Relaxed surfaces of NaLi2Rh4In3F24 (R-3)

Miller indices refer to the conventional cell with roughly a = 5.2 Å, c = 57.3 Å. A slab's termination, or an adsorbate's site, needn't be the most stable one. Unless it was free, the lattice is the bulk crystal's, which may come from another functional.

A (11-20) slab (96 F, 12 In, 8 Li, 4 Na and 16 Rh atoms), relaxed in r2SCAN with the first 50 atoms held:
136
Lattice="8.8706 0 0 2.9569 18.8905 0 0 0 24.4425" pbc="T T F"
F 8.866 8.201 10.19
F 5.975 13.116 10.156
F 2.903 17.505 10.227
Na 4.435 0 10.941
Li 7.392 2.146 10.941
Rh 1.478 2.483 10.941
Rh 4.435 4.63 10.941
In 7.392 6.948 10.941
In 1.478 9.445 10.941
In 4.435 11.942 10.941
Rh 7.392 14.261 10.941
Rh 10.349 16.407 10.941
Li 4.435 16.745 10.941
F 8.925 1.386 11.655
F 5.853 5.774 11.726
F 2.961 10.69 11.692
F 2.809 1.386 11.818
F 3.047 5.774 11.776
F 5.823 10.69 11.842
F 8.957 10.69 11.849
F 2.968 15.343 11.823
F 5.933 15.343 11.77
F 8.84 15.343 11.79
F 6.008 1.386 11.911
F 8.842 5.774 11.882
F 10.255 17.505 12.531
F 4.424 3.547 12.62
F 1.569 8.201 12.601
F 7.306 8.201 12.593
F 7.421 13.116 12.561
F 4.583 17.505 12.625
F 1.459 3.547 12.672
F 7.423 3.547 12.652
F 4.345 13.116 12.667
F 10.41 13.116 12.717
F 4.431 8.201 12.75
F 7.338 17.505 12.788
Na 0 0 13.502
Li 2.957 2.146 13.502
Rh 5.914 2.483 13.502
Rh 8.871 4.63 13.502
In 2.957 6.948 13.502
In 5.914 9.445 13.502
In 8.871 11.942 13.502
Rh 2.957 14.261 13.502
Rh 5.914 16.407 13.502
Li 8.871 16.745 13.502
F 4.489 1.386 14.216
F 1.417 5.774 14.286
F 7.396 10.69 14.253
F 1.951 6.658 6.731
F 8.175 12.361 6.652
F 6.051 0.918 7.035
F 7.199 8.794 6.983
F 6.723 16.923 7.195
F 4.428 3.235 7.543
F 10.684 13.398 7.516
F 1.332 3.464 7.623
F 7.377 3.482 7.652
F 4.96 14.086 7.711
F 3.719 16.258 7.713
Li 7.798 18.432 7.745
F 4.401 8.281 7.751
Li 2.871 2.588 8.278
In 9.108 12.12 8.317
Rh 5.905 2.29 8.399
In 2.97 6.894 8.356
In 6.049 9.469 8.376
Rh 8.857 4.553 8.46
Rh 5.612 15.939 8.464
Na 0.028 -0.001 8.554
Rh 3.158 14.455 8.579
F 4.462 1.077 8.975
F 7.506 10.853 8.981
F 1.433 5.703 9.24
F 7.469 5.794 9.23
F 4.671 10.745 9.225
F 10.271 10.653 9.2
F 7.353 1.313 9.323
F 1.625 1.408 9.33
F 4.418 5.767 9.305
F 10.368 15.194 9.35
F 7.332 15.346 9.28
F 5.752 17.537 9.578
F 2.96 12.886 9.782
F 4.425 15.192 9.868
F 2.791 8.202 9.95
F 9.044 17.514 10.035
F 2.999 3.523 10.104
F 5.845 3.505 10.075
F 8.845 3.575 10.145
F 6.052 8.248 10.052
F 8.791 13.126 10.106
F 7.472 5.765 14.336
F 7.417 15.315 14.297
F 4.393 15.368 14.339
F 7.218 1.377 14.408
F 10.211 10.643 14.39
F 10.418 15.386 14.367
F 4.601 10.688 14.492
F 2.967 3.699 14.575
F 4.432 6.005 14.661
F 1.64 1.354 14.865
F 5.894 3.696 15.093
F 2.975 13.124 15.138
F 5.767 17.482 15.112
F 8.909 17.577 15.119
F 8.931 3.544 15.162
F 2.721 8.145 15.218
F 5.992 8.237 15.243
F 8.794 13.097 15.213
F 5.959 13.187 15.202
F 8.756 8.038 15.462
F 2.93 17.814 15.468
Na 4.407 0.001 15.889
Rh 4.235 4.436 15.864
Rh 1.78 2.952 15.979
Rh 7.406 14.337 15.982
Rh 10.358 16.601 16.044
In 7.155 6.771 16.126
In 10.214 9.422 16.066
In 4.422 11.997 16.087
Li 4.521 16.302 16.165
Li 8.465 0.459 16.698
F 3.673 2.633 16.729
F 2.432 4.804 16.732
F 2.991 10.609 16.692
F 6.06 15.426 16.82
F 8.885 15.409 16.79
F 5.579 5.492 16.927
F 2.964 15.656 16.899
F 0.669 1.967 17.247
F 10.212 17.972 17.408
F 9.064 10.096 17.46
F 5.441 12.233 17.711
F 8.088 6.529 17.79

A (10-14) slab (72 F, 9 In, 6 Li, 3 Na and 12 Rh atoms), relaxed in r2SCAN with the first 56 atoms held:
102
Lattice="5.1214 0 0 0 19.7945 0 0 0 30.2113" pbc="T T F"
Li 2.561 19.634 11.643
F 0.908 8.851 11.83
F 3.443 13.756 11.922
F 3.345 3.762 12.028
F 0.877 18.953 12.011
Rh 0 12.726 12.256
F 1.62 11.625 12.57
F 1.731 1.624 12.653
F 4.37 6.502 12.66
F 4.151 16.292 12.788
Rh 0 0.603 12.953
Rh 2.561 15.216 13.026
F 3.531 19.322 13.191
F 3.312 9.317 13.319
F 0.829 14.195 13.326
F 0.941 4.194 13.408
Rh 2.561 3.093 13.722
F 4.337 12.058 13.951
F 1.684 16.661 13.968
F 4.239 2.064 14.057
F 1.652 6.968 14.149
Li 0 15.98 14.336
In 0 5.747 14.441
F 0.714 19.776 14.64
F 3.396 4.6 14.706
F 0.901 9.787 14.82
F 3.41 14.651 14.784
In 2.561 8.572 15.106
Na 2.561 18.469 15.106
F 1.711 2.493 15.428
F 4.221 7.357 15.391
F 1.726 12.544 15.506
F 4.408 17.163 15.571
In 0 11.397 15.771
Li 0 1.164 15.875
F 3.469 10.176 16.062
F 3.437 0.483 16.244
F 0.882 15.081 16.155
F 0.785 5.087 16.261
Rh 2.561 14.051 16.489
F 4.181 12.95 16.803
F 4.292 2.949 16.886
F 1.809 7.827 16.893
F 1.591 17.617 17.02
Rh 2.561 1.928 17.186
Rh 0 16.541 17.258
F 0.97 0.853 17.424
F 3.502 5.519 17.641
F 0.751 10.642 17.552
F 3.39 15.52 17.558
Rh 0 4.418 17.955
F 1.776 13.383 18.183
F 4.245 17.986 18.2
F 1.679 3.389 18.29
F 4.213 8.294 18.382
Li 2.561 17.305 18.569
F 1.31 0.148 7.164
Li 4.964 18.821 7.511
F 3.301 18.053 7.623
F 3.954 0.668 8.381
Rh 2.327 19.309 8.706
F 0.817 18.118 8.94
F 3.264 3.219 9.227
F 1.289 6.319 9.37
Rh 4.87 2.003 9.535
F 1.397 0.904 9.862
F 3.95 5.886 9.9
F 3.275 18.626 10.298
In 2.367 4.698 10.404
F 0.661 3.547 10.466
F 3.602 8.585 10.567
F 0.763 13.237 10.606
In 0.097 7.157 10.898
Na 5.1 17.145 10.878
F 4.246 11.225 11.196
F 4.188 1.27 11.298
F 1.859 15.917 11.403
In 2.601 10.099 11.622
F 1.684 6.088 11.776
F 3.437 11.057 18.435
In 2.521 7.046 18.59
F 3.262 1.228 18.809
F 0.934 15.874 18.914
F 0.875 5.92 19.015
Na 0.021 -0.001 19.333
In 5.024 9.988 19.313
F 4.359 3.908 19.605
F 1.519 8.559 19.645
F 4.46 13.597 19.745
In 2.754 12.446 19.807
F 1.847 18.313 19.914
F 1.171 11.258 20.311
F 3.725 16.241 20.349
Rh 0.252 15.141 20.676
F 3.832 10.825 20.842
F 1.857 13.925 20.984
F 4.304 18.821 21.271
Rh 2.795 17.63 21.505
F 1.167 16.476 21.83
F 1.821 18.886 22.588
Li 0.157 18.118 22.701
F 3.812 16.997 23.047

A (10-17) slab (72 F, 9 In, 6 Li, 3 Na and 12 Rh atoms), relaxed in r2SCAN with the first 39 atoms held:
102
Lattice="5.1214 0 0 -2.5607 21.5396 0 0 0 26.7443" pbc="T T F"
F 3.345 6.514 11.3
Na 0 0 11.427
F -0.751 9.325 11.381
F 3.312 12.214 11.474
F -0.785 15.026 11.555
Li 2.561 2.592 11.693
F -1.711 17.733 11.862
F -0.714 20.35 12.141
F 0.877 1.997 12.188
F 1.731 4.541 12.333
F 0.941 7.209 12.568
F 1.652 10.075 12.749
Rh 0 3.598 12.827
F 0.901 12.97 12.854
F 1.726 15.809 12.984
Rh 2.561 6.191 13.093
F 0.882 18.423 13.122
F 3.531 2.591 13.272
In 0 8.935 13.275
In 2.561 11.835 13.372
In 0 14.736 13.469
F 1.591 21.08 13.472
F 4.239 5.248 13.623
Rh 2.561 17.479 13.652
F 3.396 7.862 13.76
F -0.901 10.7 13.891
Rh 0 20.072 13.917
F 3.469 13.596 13.995
F -0.941 16.462 14.176
F -1.731 19.13 14.412
F 1.684 0.134 14.557
F 0.714 3.321 14.604
F 1.711 5.938 14.883
Li 2.561 21.078 15.051
F 0.785 8.645 15.19
Na 2.561 2.131 15.317
F 1.809 11.456 15.271
F 0.751 14.345 15.364
F 1.776 17.157 15.445
F 0.826 4.781 7.642
F 3.223 0.395 7.671
Li 4.834 1.146 7.762
F 0.812 15.649 7.991
F 1.318 8.305 8.161
F 2.101 18.379 8.166
F 4.172 2.798 8.329
Na 0.527 19.808 8.362
F 3.438 5.368 8.727
Rh 2.418 1.864 8.768
F 3.984 8.11 8.79
F 3.806 10.897 8.896
F -0.803 13.723 8.88
F 0.833 0.734 9.044
F -1.566 16.366 9.231
Rh -0.064 4.351 9.269
F 1.179 11.357 9.361
In 2.402 7.022 9.473
In 0.173 9.515 9.494
In 2.794 12.593 9.561
Rh 0.06 15.364 9.697
F -0.923 19.067 9.691
F 1.584 3.335 9.826
Rh 2.629 17.971 9.97
F 0.729 5.959 10.064
F 1.652 14.18 10.13
F 3.162 1.192 10.463
F 0.917 16.995 10.451
F 1.631 19.59 10.517
F 1.743 8.703 10.565
F 4.184 3.818 11.032
Li 0.028 18.818 11.303
Li -0.069 4.714 15.611
F 0.959 19.903 15.684
F 4.537 0.993 16.114
F 3.387 4.032 16.196
F -1.706 15.066 16.194
F 4.196 6.671 16.294
F 3.496 9.515 16.624
Rh 2.474 5.672 16.781
F -0.719 17.875 16.778
Rh -0.052 8.295 17.048
F -1.505 20.575 17.007
F 0.937 4.583 17.121
In 2.341 11.11 17.193
F -1.181 12.372 17.341
In -0.157 14.222 17.272
In 2.759 16.757 17.306
F 1.69 1.751 17.494
F 1.585 7.307 17.492
Rh 0.137 19.521 17.518
Rh 0.116 0.643 17.846
F 0.828 9.943 17.845
F 1.309 12.796 17.848
F 1.18 15.621 17.93
F 1.739 18.429 17.999
Li 2.867 3.23 18.19
F 1.039 21.105 18.319
F 3.044 5.12 18.514
F 4.332 2.152 18.61
F -1.284 15.435 18.6
F -0.817 8.025 18.733
F -0.667 19.115 19.172

A (10-17) slab (72 F, 9 In, 6 Li, 3 Na and 12 Rh atoms), relaxed in r2SCAN with the first 39 atoms held:
102
Lattice="5.1214 0 0 -2.5607 21.5396 0 0 0 26.7443" pbc="T T F"
F 3.345 6.514 11.3
Na 0 0 11.427
F -0.751 9.325 11.381
F 3.312 12.214 11.474
F -0.785 15.026 11.555
Li 2.561 2.592 11.693
F -1.711 17.733 11.862
F -0.714 20.35 12.141
F 0.877 1.997 12.188
F 1.731 4.541 12.333
F 0.941 7.209 12.568
F 1.652 10.075 12.749
Rh 0 3.598 12.827
F 0.901 12.97 12.854
F 1.726 15.809 12.984
Rh 2.561 6.191 13.093
F 0.882 18.423 13.122
F 3.531 2.591 13.272
In 0 8.935 13.275
In 2.561 11.835 13.372
In 0 14.736 13.469
F 1.591 21.08 13.472
F 4.239 5.248 13.623
Rh 2.561 17.479 13.652
F 3.396 7.862 13.76
F -0.901 10.7 13.891
Rh 0 20.072 13.917
F 3.469 13.596 13.995
F -0.941 16.462 14.176
F -1.731 19.13 14.412
F 1.684 0.134 14.557
F 0.714 3.321 14.604
F 1.711 5.938 14.883
Li 2.561 21.078 15.051
F 0.785 8.645 15.19
Na 2.561 2.131 15.317
F 1.809 11.456 15.271
F 0.751 14.345 15.364
F 1.776 17.157 15.445
F 3.264 0.417 7.668
F 0.864 4.877 7.689
Li 4.872 1.173 7.765
F 0.808 15.64 7.991
F 1.299 8.292 8.158
F 2.076 18.377 8.175
F 4.206 2.825 8.321
Na 0.535 19.848 8.388
F 3.457 5.378 8.737
Rh 2.452 1.881 8.768
F 3.961 8.124 8.782
F 3.803 10.9 8.895
F -0.812 13.724 8.881
F 0.871 0.741 9.04
F -1.573 16.364 9.231
Rh -0.045 4.372 9.285
F 1.173 11.353 9.359
In 2.392 7.015 9.467
In 0.165 9.51 9.49
In 2.787 12.59 9.561
Rh 0.055 15.362 9.696
F -0.927 19.062 9.685
F 1.606 3.35 9.83
Rh 2.624 17.969 9.971
F 0.727 5.971 10.112
F 1.643 14.177 10.133
F 3.186 1.193 10.474
F 0.913 16.991 10.454
F 1.63 19.588 10.527
F 1.742 8.705 10.558
F 4.19 3.807 11.03
Li 0.023 18.82 11.298
Li -0.073 4.717 15.601
F 0.961 19.901 15.684
F 4.552 0.994 16.121
F 3.387 4.031 16.201
F -1.704 15.063 16.194
F 4.193 6.67 16.296
F 3.496 9.515 16.62
Rh 2.47 5.671 16.78
F -0.711 17.878 16.794
Rh -0.054 8.294 17.046
F -1.489 20.576 17.013
F 0.928 4.589 17.116
In 2.341 11.108 17.193
In -0.155 14.221 17.272
In 2.761 16.755 17.301
F -1.186 12.374 17.351
F 1.711 1.752 17.499
F 1.582 7.306 17.493
Rh 0.152 19.525 17.525
F 0.827 9.941 17.842
F 1.306 12.792 17.848
Rh 0.137 0.645 17.851
F 1.188 15.614 17.931
F 1.755 18.431 18.001
Li 2.901 3.231 18.189
F 1.058 21.109 18.32
F 3.04 5.121 18.515
F 4.357 2.155 18.62
F -1.278 15.442 18.597
F -0.821 8.026 18.73
F -0.639 19.135 19.187

A (1 0 -1 10) slab (72 F, 9 In, 6 Li, 3 Na and 12 Rh atoms), relaxed in r2SCAN:
102
Lattice="5.1214 0 0 0 23.9881 0 0 0 24.9216" pbc="T T F"
F 4.232 18.738 7.519
F 4.312 13.262 7.718
F 3.667 15.999 7.675
F 1.157 7.657 7.813
F 1.716 1.268 7.979
F 3.926 10.428 8.033
F 0.682 21.974 8.133
Rh 2.751 17.718 8.199
F 1.085 4.725 8.26
Rh 0.142 14.993 8.286
Li 0.185 20.231 8.259
F 1.846 19.397 8.469
Li 0.362 23.714 8.514
F 3.742 7.651 8.646
F 1.287 10.831 8.729
In 2.896 12.101 8.653
F 1.761 13.803 8.663
F 1.075 16.684 8.78
F 4.282 2.311 9.006
F 3.6 4.924 9.024
In 0.102 9.034 8.97
F 3.629 23.706 9.065
Na 2.627 21.668 9.185
In 2.183 6.414 9.273
Rh 2.648 1.281 9.644
Rh 0.026 3.966 9.756
F 4.341 20.257 9.846
F 3.422 17.576 10.004
F 1.195 0.163 10.237
F 1.521 8.241 10.223
F 4.497 14.727 10.159
F 1.664 2.935 10.369
F 0.706 5.625 10.524
F 3.472 12.031 10.578
F 4.341 9.437 10.833
F 1.582 21.213 11.074
F 0.911 18.491 11.196
F 3.193 6.418 11.262
F 3.428 1.137 11.434
F 4.206 3.636 11.494
F 1.78 15.833 11.498
Rh 0.004 20.245 11.615
F 0.989 13.06 11.665
Rh 2.576 17.634 11.816
F 4.201 21.924 11.947
F 1.576 10.23 12.109
Li 2.572 2.602 12.249
In 0.049 14.883 12.156
F 3.378 19.404 12.205
F 4.263 16.712 12.33
Na 0 0 12.461
In 2.561 11.994 12.461
F 0.858 7.277 12.592
F 1.744 4.584 12.716
Li 2.549 21.386 12.672
In 5.073 9.105 12.766
F 3.545 13.758 12.813
F 0.92 2.064 12.975
Rh 2.546 6.355 13.106
Rh 5.117 3.743 13.306
F 4.132 10.928 13.256
F 3.342 8.155 13.424
F 0.916 20.352 13.428
F 1.694 22.851 13.488
F 4.21 5.497 13.726
F 1.928 17.571 13.66
F 3.54 2.775 13.847
F 0.781 14.551 14.089
F 1.65 11.957 14.343
F 4.416 18.363 14.397
F 3.458 21.053 14.552
F 3.601 15.747 14.699
F 3.926 23.825 14.684
F 0.624 9.261 14.762
F 1.699 6.412 14.918
F 0.78 3.731 15.075
Rh 5.095 20.022 15.166
Rh 2.473 22.707 15.278
In 2.939 17.574 15.649
Na 2.495 2.32 15.736
F 1.492 0.282 15.856
F 1.521 19.064 15.898
F 0.839 21.678 15.915
In 5.019 14.954 15.951
F 4.047 7.304 16.141
F 3.834 13.157 16.192
F 3.36 10.185 16.258
In 2.226 11.887 16.268
F 1.379 16.337 16.275
Li 4.759 0.274 16.408
F 3.276 4.591 16.453
Rh 4.979 8.995 16.636
Li 4.936 3.757 16.663
Rh 2.37 6.27 16.722
F 4.037 19.263 16.661
F 4.439 2.014 16.789
F 1.195 13.56 16.889
F 3.406 22.72 16.943
F 3.965 16.331 17.108
F 1.454 7.989 17.246
F 0.81 10.726 17.204
F 0.89 5.25 17.402

A (10-14) slab (72 F, 9 In, 6 Li, 3 Na and 12 Rh atoms), relaxed in r2SCAN with the first 64 atoms held:
102
Lattice="5.1214 0 0 0 19.7945 0 0 0 31.1068" pbc="T T F"
F 4.272 3.818 11.643
F 4.286 13.869 11.721
F 1.847 18.488 11.786
In 2.561 12.722 11.986
Li 2.561 2.49 12.09
F 0.908 11.501 12.277
F 3.443 16.406 12.37
F 0.877 1.808 12.459
F 3.345 6.412 12.476
Rh 0 15.376 12.704
F 1.62 14.276 13.018
F 1.731 4.274 13.101
F 4.37 9.152 13.108
F 4.151 18.942 13.235
Rh 0 3.253 13.401
Rh 2.561 17.866 13.473
F 3.531 2.178 13.639
F 3.312 11.967 13.767
F 0.829 16.845 13.773
F 0.941 6.844 13.856
Rh 2.561 5.743 14.17
F 4.337 14.708 14.398
F 1.684 19.311 14.415
F 4.239 4.714 14.505
F 1.652 9.619 14.597
Li 0 18.63 14.784
In 0 8.398 14.889
F 0.714 2.632 15.088
F 3.396 7.25 15.153
F 3.41 17.302 15.231
F 0.901 12.437 15.268
Na 2.561 1.325 15.553
In 2.561 11.222 15.553
F 4.221 10.007 15.839
F 1.711 5.143 15.875
F 4.408 0.019 16.019
F 1.726 15.195 15.954
In 0 14.047 16.218
Li 0 3.815 16.323
F 3.469 12.826 16.51
F 0.882 17.731 16.602
F 3.437 3.134 16.691
F 0.785 7.737 16.708
Rh 2.561 16.701 16.937
F 4.292 5.6 17.334
F 1.809 10.478 17.34
F 4.181 15.601 17.251
F 1.591 0.472 17.468
Rh 2.561 4.578 17.633
Rh 0 19.192 17.706
F 0.97 3.503 17.872
F 0.751 13.292 17.999
F 3.39 18.17 18.006
F 3.502 8.169 18.089
Rh 0 7.068 18.403
F 4.245 0.842 18.648
F 1.776 16.033 18.631
F 1.679 6.039 18.737
F 4.213 10.944 18.829
Li 2.561 0.161 19.016
In 2.561 9.723 19.121
F 3.275 3.957 19.321
F 0.835 8.575 19.386
F 0.849 18.627 19.464
F 1.762 3.132 7.658
Li 0.188 2.109 7.941
F 3.661 1.201 8.024
F 4.376 3.522 8.909
F 1.153 6.092 9.092
Rh 2.682 2.382 9.18
F 1.139 1.219 9.315
F 1.189 9.039 9.735
F 3.655 5.941 9.831
Rh 0.102 4.828 10.208
F 3.806 8.603 10.348
F 1.734 3.661 10.462
In 2.267 7.257 10.649
F 3.442 1.487 10.756
F 3.627 11.318 10.931
Na 0.098 0.133 11.282
In 0.069 9.745 11.324
F 0.746 6.117 11.504
F 1.668 8.674 12.117
F 3.453 13.77 18.99
F 4.375 16.327 19.603
Na 5.023 2.517 19.824
In 5.053 12.7 19.783
F 1.495 11.126 20.176
F 1.68 1.163 20.351
In 2.854 15.188 20.458
F 3.388 18.784 20.645
F 1.316 13.842 20.759
Rh 5.019 17.616 20.899
F 1.466 16.504 21.276
F 3.932 13.406 21.372
F 3.983 1.431 21.792
Rh 2.439 0.268 21.927
F 3.968 16.353 22.014
F 0.746 18.923 22.198
F 1.461 1.45 23.082
Li 4.934 0.541 23.166
F 3.36 19.313 23.449

A (10-17) slab (72 F, 9 In, 6 Li, 3 Na and 12 Rh atoms), relaxed in r2SCAN with the first 41 atoms held:
102
Lattice="5.1214 0 0 -2.5607 21.5396 0 0 0 27.6372" pbc="T T F"
F 1.711 5.938 11.579
Li 2.561 21.078 11.747
F 0.785 8.645 11.886
Na 2.561 2.131 12.013
F 1.809 11.456 11.967
F 0.751 14.345 12.06
F 1.776 17.157 12.141
Li 0 4.723 12.279
F 0.849 19.864 12.448
F 4.408 0.942 12.726
F 3.437 4.128 12.774
F 4.292 6.672 12.918
F 3.502 9.34 13.154
F -0.908 12.206 13.335
Rh 2.561 5.729 13.413
F -1.66 15.101 13.439
F -0.835 17.94 13.57
Rh 0 8.322 13.678
F -1.679 20.554 13.707
F 0.97 4.722 13.858
In 2.561 11.066 13.861
In 0 13.966 13.958
F 1.591 1.671 14.058
In 2.561 16.867 14.055
F 1.679 7.379 14.209
Rh 0 19.61 14.238
F 0.835 9.993 14.346
Rh 0 0.664 14.503
F 1.66 12.831 14.476
F 0.908 15.727 14.581
F 1.62 18.593 14.762
F 0.829 21.261 14.997
F 4.245 2.265 15.142
F 3.275 5.452 15.19
F -0.849 8.069 15.468
Li 2.561 1.67 15.637
F 3.345 10.776 15.775
Na 0 4.262 15.903
F -0.751 13.587 15.856
F -1.809 16.476 15.949
F -0.785 19.288 16.03
F 3.543 1.192 7.554
F 4.422 4.281 7.86
Li 3.014 2.729 8.13
Na 0.25 0.418 8.337
F 3.748 7.492 8.591
F 3.777 10.426 8.65
F 1.152 2.478 8.721
F -0.833 20.234 8.871
F 1.864 4.978 8.994
F 1.113 7.533 9.369
F 1.281 10.231 9.354
F 1.248 12.993 9.423
F 1.68 15.855 9.423
Rh 0.189 3.944 9.497
F 0.902 18.441 9.826
F 3.804 2.848 9.942
In -0.274 8.988 9.874
Rh 2.688 6.533 9.952
In 2.686 11.528 10.049
F -1.423 13.42 10.033
In 0.218 14.615 10.134
F 1.57 21.058 10.168
Rh 2.552 17.486 10.295
F 4.347 5.483 10.438
F -0.906 16.293 10.519
Rh -0.015 20.042 10.584
F 3.318 8.088 10.947
F -0.855 10.704 11.068
F -1.704 19.068 11.134
F 1.652 0.118 11.178
F 0.923 3.474 11.243
Li 2.517 6.758 16.211
F 0.889 0.487 16.306
F 1.69 2.967 16.706
F 0.822 6.283 16.704
F 0.849 17.224 16.835
F 1.668 8.878 16.874
F 1.833 19.851 16.94
Rh -0.068 7.902 17.29
F 3.381 0.933 17.444
F 0.879 11.674 17.452
Rh 2.538 10.5 17.676
F 3.494 6.887 17.757
In -0.238 13.361 17.789
F 1.415 14.54 17.898
In 2.436 16.432 17.864
Rh 2.463 21.403 17.93
In 0.276 18.961 17.992
F 3.984 3.556 18.057
F -0.939 9.494 18.125
Rh 2.444 2.457 18.438
F 3.433 12.127 18.539
F -1.258 14.975 18.52
F -1.091 20.415 18.541
F -1.275 17.724 18.555
F 0.739 1.411 18.929
F 1.472 3.856 19.321
F 1.343 17.545 19.25
F 1.394 20.456 19.287
Li -0.186 3.002 19.58
F 3.364 2.058 20.087

A (1 0 -1 10) slab (72 F, 9 In, 6 Li, 3 Na and 12 Rh atoms), relaxed in r2SCAN:
102
Lattice="5.1214 0 0 0 23.9881 0 0 0 26.9977" pbc="T T F"
F 4.682 16.87 7.352
F 3.525 14.128 7.599
F 1.739 17.861 8.597
F 1.111 15.102 8.68
F 1.865 12.444 8.815
F 3.259 3.212 9.019
F 3.898 6.995 8.958
Rh 0.204 16.837 9.087
F 1.317 9.669 9.182
Rh 2.746 14.205 9.298
F 4.412 18.521 9.494
F 1.438 6.875 9.721
F 3.83 10.19 9.705
In 0.331 11.445 9.664
F 3.626 15.926 9.774
F 0.492 22.902 9.89
Li 2.11 23.643 9.898
F 0.789 4.122 9.991
F 4.324 13.113 9.965
F 1.494 1.449 10.097
In 2.76 8.414 10.058
Li 2.757 17.925 10.098
Na 0.174 20.458 10.09
In 4.923 5.899 10.462
Rh 4.86 0.594 10.687
Rh 2.391 3.172 10.702
F 2.112 19.66 10.779
F 1.019 16.952 10.997
F 3.231 4.898 11.15
F 1.898 14.173 11.188
F 3.265 23.569 11.213
F 4.244 7.702 11.323
F 4.036 2.268 11.437
F 0.883 11.278 11.609
F 1.824 8.658 11.915
F 3.627 17.893 12.096
F 4.342 20.634 12.073
F 0.638 5.698 12.387
F 0.489 0.355 12.503
F 4.422 15.253 12.514
F 1.497 3.059 12.554
Rh 2.76 19.642 12.616
F 3.557 12.445 12.699
Rh 0.165 17.02 12.795
F 1.832 21.316 12.989
In 2.644 14.278 13.102
F 4.096 9.62 13.21
F 1.02 18.786 13.204
Li 4.961 2.005 13.304
F 1.813 16.151 13.442
In 0 11.38 13.499
Na 2.561 23.374 13.499
F 3.308 6.609 13.556
Li 0.161 20.755 13.694
F 4.102 3.974 13.794
F 1.026 13.14 13.788
In 2.477 8.482 13.896
F 3.29 1.444 14.008
Rh 4.957 5.74 14.203
F 1.565 10.315 14.299
Rh 2.362 3.118 14.381
F 3.625 19.701 14.444
F 0.7 7.507 14.484
F 4.632 22.405 14.495
F 4.483 17.062 14.611
F 0.78 2.126 14.925
F 1.494 4.867 14.902
F 3.298 14.102 15.083
F 4.238 11.482 15.388
F 1.085 20.492 15.561
F 0.878 15.058 15.675
F 3.223 8.587 15.81
F 1.89 17.862 15.848
F 1.857 23.179 15.785
F 4.102 5.808 16.001
F 3.009 3.1 16.219
Rh 2.731 19.588 16.295
Rh 0.261 22.166 16.311
In 0.199 16.861 16.535
Na 4.948 2.302 16.908
Li 2.364 4.835 16.9
In 2.361 14.346 16.94
F 3.627 21.311 16.9
F 0.797 9.647 17.032
F 4.332 18.638 17.007
Li 3.012 23.105 17.1
F 4.63 23.846 17.108
F 1.496 6.834 17.223
In 4.79 11.315 17.334
F 1.292 12.57 17.293
F 3.684 15.885 17.277
F 0.709 4.239 17.504
Rh 2.375 8.555 17.699
F 3.804 13.091 17.815
Rh 4.917 5.923 17.911
F 1.224 15.765 18.039
F 1.862 19.548 17.978
F 3.256 10.316 18.183
F 4.011 7.658 18.318
F 3.382 4.899 18.401
F 1.596 8.632 19.398
F 0.439 5.89 19.646
